Computed properties of Zr3Ti3Sn2Pb (P-62m)

Zr3Ti3Sn2Pb was built from Zr3Ti3Sn2Si (P-62m; itself a constructed crystal) by replacing Si by Pb.

We optimised the atoms and lattice with plane-wave r2SCAN in our DFT code, keeping the symmetry. For comparison we relaxed it with the hybrid HSE06 (our DFT code), PBEsol (our DFT code) and the hybrid HISS+SOC (our DFT code).

Computing times, on virtual CPUs of a shared AMD EPYC server
Method | k-points | One run
r2SCAN (our DFT code) | 5×5×8 | 66 s on 1 CPU
r2SCAN (VASP) | 5×5×8 | not given
PBEsol (our DFT code) | 5×5×8 | 25 s on 1 CPU
r2SCAN-L (VASP) | 5×5×8 | not given
r2SCAN+SOC (our DFT code) | 5×5×8 | 56 s on 2 CPUs
HSE06 (our DFT code) | 5×5×8 | 62 s on 6 CPUs
HISS+SOC (our DFT code) | 5×5×8 | 4.8 min on 16 CPUs
PBEsol+DMFT (w2dynamics) | 8×6×6 | not given
One run is the wall time to compute the 9-atom cell from scratch, at fixed geometry with those k-points, plus any analysis of its bands, orbitals and charges, which differs between methods. DMFT's k-points and times are for primitive cells, which can have fewer atoms, and one run covers its bands and all the iterations of its loop.

HSE06 tends to make a metal's bands too wide and its moments too large, so a GGA is often nearer to measurement. HISS+SOC tends to make a metal's bands too wide and its moments too large, so a GGA is often nearer to measurement. HISS is a doubly range-separated hybrid on PBE, with exact exchange only at middle range. The density of states is a broadened average over interpolated bands, and can be 20% or more from the value at the Fermi level itself.

Property | r2SCAN | HSE06 | PBEsol | HISS+SOC
Formation energy (eV/atom) | −0.423 | −0.417 | −0.410 | n/a
Volume per atom (Å³) | 21.10 | 20.84 | 20.52 | 20.65
Bulk modulus (GPa) | n/a | n/a | 119 | n/a
Density of states at E_F (states/eV per atom) | 0.62 | 0.49 | 0.65 | 0.47
Shear modulus (GPa) | n/a | n/a | 55 | n/a
Debye temperature from elasticity (K) | n/a | n/a | 324 | n/a

It has no band gap in r2SCAN, and the states at the Fermi level are mainly Ti d and Zr d. It has none in HSE06 or HISS+SOC either. Dynamical mean-field theory (PBEsol+DMFT in w2dynamics; U = 3.7 eV and J = 0.57 eV on Ti d) describes the paramagnet at 600 K. Such results depend on U and J. The paramagnet is a Fermi liquid. It has a mass enhancement of 1.2 and no large unscreened d moment.

At 0 K, PBEsol finds no imaginary vibration at the zone centre.

The crystal is hexagonal (P-62m). Its primitive cell in JSON:
{"lattice_angstrom": [[7.5329, 0.0, 0.0], [-3.7664, 6.5236, 0.0], [0.0, 0.0, 3.8644]], "species": ["Pb", "Ti", "Ti", "Ti", "Zr", "Zr", "Zr", "Sn", "Sn"], "fractional": [[0.0, 0.0, 0.0], [0.7383, 0.0, 0.5], [0.2617, 0.2617, 0.5], [0.0, 0.7383, 0.5], [0.4058, 0.0, 0.0], [0.5942, 0.5942, 0.0], [0.0, 0.4058, 0.0], [0.3333, 0.6667, 0.5], [0.6667, 0.3333, 0.5]]}